Relaxed structures: NaSbO3/PbTi0.75Ge0.25O3 on CaTi0.75Ge0.25O3(001)

Each layer is strained to the substrate's lattice, and an alloy is one ordered cell. In a superlattice, the layers' middles were held while the interfaces relaxed.

Bulk NaSbO3, strained in its (001) plane, started from a⁻a⁻c⁺ tilts (NaSbO3), relaxed in r2SCAN:
{"group": "Pnma", "cell": {"a": 5.369, "b": 7.713, "c": 5.369}, "sites": [["Na", "4c", 0.0389, 0.75, 0.4938], ["O", "4c", 0.0234, 0.25, 0.0854], ["O", "8d", 0.1996, 0.0441, 0.6981], ["Sb", "4a", 0, 0, 0]]}

Bulk NaSbO3, strained in its (001) plane, started from a⁻a⁻c⁻ tilts (NaSbO3), relaxed in r2SCAN:
{"group": "C2/c", "cell": {"a": 9.447, "b": 5.369, "c": 5.369, "beta": 124.52}, "sites": [["Na", "4e", 0, 0.2441, 0.75], ["O", "4e", 0, 0.1792, 0.25], ["O", "8f", 0.2157, 0.4463, 0.7696], ["Sb", "4d", 0.25, 0.25, 0.5]]}

Bulk PbTi0.75Ge0.25O3, strained in its (001) plane, started from a⁻a⁻c⁻ tilts (PbTi0.75Ge0.25O3), relaxed in r2SCAN:
{"group": "P4/m", "cell": {"a": 5.369, "c": 8.063}, "sites": [["Ge", "1d", 0.5, 0.5, 0.5], ["O", "2g", 0, 0, 0.2504], ["O", "2h", 0.5, 0.5, 0.2542], ["O", "4j", 0.2136, 0.287, 0], ["O", "4k", 0.2438, 0.7349, 0.5], ["Pb", "4i", 0, 0.5, 0.253], ["Ti", "1a", 0, 0, 0], ["Ti", "1b", 0, 0, 0.5], ["Ti", "1c", 0.5, 0.5, 0]]}

A superlattice of the two layers (3 Ge, 11 Na, 72 O, 13 Pb, 11 Sb and 10 Ti atoms), relaxed in r2SCAN:
120
Lattice="5.369 0 0 0 5.369 0 0.0001 -0.0004 47.4122" pbc="T T T"
Sb 0.007 5.351 0.025
O 3.786 1.108 0.147
Ti 2.654 2.667 0.117
O 4.259 3.764 0.151
Na 5.36 2.532 1.871
O 2.345 2.752 1.944
Na 2.699 5.209 1.869
O 0.391 0.098 1.956
O 4.321 3.73 3.542
O 3.725 1.04 3.551
Sb 2.69 2.678 3.88
Sb 5.358 5.364 3.878
O 1.058 1.609 4.198
O 1.62 4.291 4.193
Na 2.648 0.204 5.783
O 3.147 2.554 5.797
Na 0.035 2.891 5.787
O 4.905 5.236 5.798
O 1.064 1.613 7.373
O 1.621 4.297 7.373
Sb 0 0 7.713
Sb 2.684 2.685 7.713
O 3.748 1.072 8.054
O 4.305 3.756 8.054
O 0.459 0.126 9.642
Na 5.335 2.476 9.642
O 2.226 2.81 9.642
Na 2.718 5.16 9.642
O 3.748 1.072 11.23
O 4.305 3.756 11.23
Sb 0 0 11.57
Sb 2.684 2.684 11.57
O 1.064 1.613 11.91
O 1.621 4.297 11.91
Na 2.651 0.209 13.498
O 3.143 2.559 13.498
Na 0.034 2.893 13.498
O 4.91 5.243 13.498
O 1.059 1.616 15.076
O 1.62 4.302 15.105
Sb 5.361 0.006 15.419
Sb 2.684 2.683 15.419
O 3.736 1.064 15.747
O 4.305 3.755 15.762
O 0.413 0.161 17.344
O 2.25 2.764 17.343
Na 2.695 5.169 17.341
Na 5.347 2.505 17.356
O 3.715 1.05 19.017
O 4.295 3.758 18.967
Sb 5.365 0.003 19.272
Sb 2.669 2.683 19.277
O 1.64 4.335 19.429
O 1.013 1.663 19.596
O 2.948 2.714 21.239
O 5.162 5.257 21.239
Pb 2.686 0.058 21.435
Na 0.007 2.782 21.464
O 1.182 1.49 23.146
O 1.46 4.144 23.239
Ti 0.022 0.047 23.272
Ti 2.732 2.724 23.284
O 3.857 1.177 23.361
O 4.154 3.887 23.374
O 0.063 0.019 25.276
Pb 2.715 0.02 25.319
Pb 0.037 2.713 25.277
O 2.615 2.651 25.317
O 3.961 4.047 27.246
Ti 0.016 0.009 27.277
O 1.418 1.315 27.317
O 4.051 1.409 27.262
Ge 2.689 2.686 27.28
O 1.318 3.951 27.297
Pb 0 2.689 29.258
O 2.707 2.691 29.252
Pb 2.693 5.367 29.263
O 5.356 5.363 29.284
Ti 0 0 31.289
O 3.829 1.147 31.289
O 1.147 1.54 31.289
Ti 2.685 2.684 31.289
O 4.222 3.828 31.289
O 1.541 4.222 31.289
O 0 0 33.307
Pb 2.684 0 33.329
Pb 0 2.684 33.329
O 2.684 2.684 33.338
Ti 0 0 35.32
O 1.423 1.309 35.32
O 4.06 1.423 35.32
Ge 2.685 2.684 35.32
O 1.309 3.946 35.32
O 3.946 4.06 35.32
O 0 0 37.332
Pb 2.685 0 37.31
Pb 0 2.684 37.31
O 2.685 2.684 37.301
O 3.841 1.164 39.348
O 1.147 1.543 39.325
O 4.211 3.851 39.348
O 1.533 4.228 39.326
Ti 0.005 5.365 39.308
Ti 2.681 2.68 39.362
O 0.036 0.01 41.353
Pb 0.004 2.683 41.37
O 2.644 2.693 41.368
Pb 2.683 5.367 41.37
Ti 5.361 0.007 43.287
O 4.051 1.41 43.289
O 3.97 4.058 43.284
O 1.395 1.338 43.376
Ge 2.689 2.693 43.39
O 1.33 3.985 43.375
Pb 2.679 0.015 45.313
O 2.798 2.697 45.287
Pb 5.346 2.699 45.314
O 5.236 5.357 45.413
O 1.125 1.569 47.23
O 1.592 4.238 47.237
